Relaxed structures: Pm-3n V3Si(100) on Pm-3n V3Sb(100)

1 cell of V3Si(100) on 1 of V3Sb(100), with [010] along [010]; the film is strained by +4.8% and +4.8% in the plane and −3.5% along its normal. The learned potential PET-MAD placed the film on the substrate, for up to three pairs of terminations. DFT then relaxed up to 6 Å on each side of the interface, with the rest of the substrate held and the rest of the film rigid, and the same atoms of each slab alone.

The interface (5 Sb, 5 Si and 30 V atoms), relaxed in r2SCAN+rVV10:
40
Lattice="4.8986 0 0 0 4.8986 0 0 0 35.84" pbc="T T F"
Sb 2.443 2.44 6.811
V 1.181 4.887 7.207
V 3.708 4.89 7.21
V 4.894 2.45 8.161
V 2.447 1.234 9.4
V 2.446 3.661 9.394
Sb 4.897 4.897 9.54
V 4.898 2.447 10.667
V 1.225 0 11.899
V 3.674 0 11.899
Sb 2.449 2.449 11.899
V 0 2.448 13.11
V 2.449 1.224 14.325
V 2.449 3.672 14.325
Sb 0 4.897 14.356
V 4.898 2.448 15.566
Sb 2.448 2.448 16.753
V 1.199 4.897 16.825
V 3.697 4.897 16.825
V 4.898 2.448 17.991
Si 4.897 4.897 19.108
V 2.448 1.166 19.171
V 2.448 3.729 19.171
V 4.897 2.447 20.276
Si 2.448 2.448 21.391
V 1.267 4.897 21.387
V 3.628 4.897 21.387
V 4.897 2.447 22.537
V 2.447 1.188 23.634
V 2.447 3.705 23.635
Si 4.897 4.896 23.647
V 4.896 2.448 24.761
Si 2.448 2.445 25.842
V 1.275 4.895 25.896
V 3.619 4.894 25.897
V 0.002 2.45 27.123
V 2.448 1.215 28.039
V 2.45 3.682 28.039
Si 0.001 4.898 28.158
V 0.002 2.448 29.106

The slab of Pm-3n V3Sb(100) alone (5 Sb and 15 V atoms), relaxed in r2SCAN+rVV10:
20
Lattice="4.8986 0 0 0 4.8986 0 0 0 24" pbc="T T F"
Sb 2.443 2.44 6.52
V 1.181 4.887 6.916
V 3.708 4.89 6.919
V 4.894 2.45 7.87
V 2.447 1.234 9.109
V 2.446 3.661 9.103
Sb 4.897 4.897 9.249
V 4.898 2.447 10.376
V 1.225 0 11.608
V 3.674 0 11.608
Sb 2.449 2.449 11.608
V 0 2.447 12.797
Sb 0 4.896 14.011
V 2.449 1.238 14.085
V 2.449 3.656 14.084
V 0 2.447 15.353
V 1.141 4.898 16.442
V 3.758 4.898 16.443
Sb 2.45 2.449 16.612
V 0 2.438 17.574

The strained slab of Pm-3n V3Si(100) alone (5 Si and 15 V atoms), relaxed in r2SCAN+rVV10:
20
Lattice="4.8986 0 0 0 4.8986 0 0 0 23.04" pbc="T T F"
Si 4.895 4.896 6.483
V 2.448 0.991 6.621
V 2.444 3.902 6.621
V 4.895 2.446 7.491
Si 2.446 2.447 8.759
V 1.216 4.896 8.769
V 3.676 4.895 8.769
V 4.895 2.446 9.839
V 2.445 1.195 11.001
V 2.446 3.697 11.001
Si 4.895 4.896 11.02
V 4.895 2.447 12.128
Si 2.447 2.445 13.21
V 1.274 4.894 13.263
V 3.618 4.893 13.264
V 0.001 2.449 14.49
V 2.447 1.215 15.406
V 2.448 3.682 15.406
Si 4.898 4.897 15.525
V 0.001 2.448 16.473

The interface (5 Sb, 5 Si and 30 V atoms), relaxed in r2SCAN+rVV10:
40
Lattice="4.8986 0 0 0 4.8986 0 0 0 35.84" pbc="T T F"
V 4.87 2.449 6.904
Sb 4.898 4.898 7.829
V 2.448 1.35 7.992
V 2.447 3.545 7.983
V 0.002 2.45 9.105
V 1.22 0 10.367
V 3.683 0.002 10.366
Sb 2.452 2.45 10.439
V 0.003 2.45 11.628
Sb 0 0 12.829
V 2.449 1.225 12.829
V 2.449 3.674 12.829
V 0.002 2.449 14.033
V 1.222 0 15.257
V 3.678 0 15.258
Sb 2.451 2.449 15.284
V 0.001 2.449 16.495
Sb 0.001 0 17.688
V 2.451 1.247 17.758
V 2.451 3.651 17.758
V 0.002 2.449 18.941
Si 2.451 2.45 20.03
V 1.283 0 20.1
V 3.618 0 20.1
V 0.001 2.449 21.225
V 2.451 1.17 22.304
V 2.451 3.727 22.307
Si 0.002 4.898 22.324
V 0.002 2.447 23.416
Si 2.451 2.45 24.567
V 1.266 4.896 24.567
V 3.635 4.895 24.566
V 0.004 2.45 25.716
Si 0.002 0.001 26.825
V 2.451 1.198 26.77
V 2.45 3.702 26.774
V 0.006 2.45 28.028
V 3.504 0.004 28.963
Si 2.456 2.444 29.006
V 1.395 4.887 28.968

The slab of Pm-3n V3Sb(100) alone (5 Sb and 15 V atoms), relaxed in r2SCAN+rVV10:
20
Lattice="4.8986 0 0 0 4.8986 0 0 0 25.6" pbc="T T F"
V 4.87 2.449 7.291
Sb 4.898 4.898 8.216
V 2.448 1.35 8.379
V 2.447 3.545 8.37
V 0.002 2.45 9.492
V 1.22 0 10.754
V 3.683 0.002 10.753
Sb 2.452 2.45 10.825
V 0.003 2.45 12.015
Sb 0 0 13.215
V 2.449 1.225 13.215
V 2.449 3.674 13.215
V 0.002 2.449 14.453
Sb 2.451 2.449 15.59
V 1.204 0 15.721
V 3.695 0 15.72
V 0.001 2.449 16.949
V 2.449 1.119 17.866
V 2.449 3.78 17.866
Sb 0 0 18.367

The strained slab of Pm-3n V3Si(100) alone (5 Si and 15 V atoms), relaxed in r2SCAN+rVV10:
20
Lattice="4.8986 0 0 0 4.8986 0 0 0 23.04" pbc="T T F"
V 0.002 2.453 6.508
Si 2.451 2.454 7.483
V 1.218 0.004 7.625
V 3.684 0.004 7.626
V 0.002 2.452 8.546
V 2.451 1.171 9.746
V 2.451 3.729 9.749
Si 0.002 0.001 9.836
V 0.002 2.45 10.956
Si 2.452 2.451 12.03
V 1.266 4.897 12.03
V 3.635 4.897 12.029
V 0.004 2.452 13.18
V 2.451 1.2 14.233
V 2.451 3.704 14.237
Si 0.002 0.003 14.289
V 0.007 2.452 15.491
V 3.505 0.005 16.426
V 1.395 4.889 16.432
Si 2.456 2.446 16.47

The interface (5 Sb, 5 Si and 30 V atoms), relaxed in r2SCAN+rVV10:
40
Lattice="4.8986 0 0 0 4.8986 0 0 0 35.84" pbc="T T F"
Sb 2.443 2.44 6.994
V 1.181 4.887 7.39
V 3.708 4.89 7.393
V 4.894 2.45 8.344
V 2.447 1.234 9.583
V 2.446 3.661 9.577
Sb 4.897 4.897 9.723
V 4.898 2.447 10.85
V 1.225 0 12.082
V 3.674 0 12.082
Sb 2.449 2.449 12.082
V 0.016 2.433 13.297
V 2.421 1.235 14.515
V 2.417 3.656 14.519
Sb 4.839 4.896 14.528
V 0.078 2.448 15.755
V 1.343 0.024 16.792
Sb 2.55 2.444 17.007
V 3.82 4.879 17.285
V 0.091 2.092 18.108
V 1.323 4.061 18.944
V 2.53 1.204 19.805
Si 3.793 3.647 19.942
V 0.015 1.155 20.197
V 1.358 3.623 21.128
V 3.804 0.003 22.235
Si 1.409 1.195 22.271
V 3.8 2.399 22.265
V 1.318 3.674 23.361
V 0.083 1.227 24.506
V 2.612 1.228 24.507
Si 3.798 3.68 24.506
V 1.351 3.681 25.656
V 3.797 0.034 26.714
V 3.798 2.428 26.71
Si 1.349 1.232 26.765
V 1.353 3.681 27.968
V 2.741 1.219 28.908
V 4.851 1.234 28.903
Si 3.803 3.675 28.946
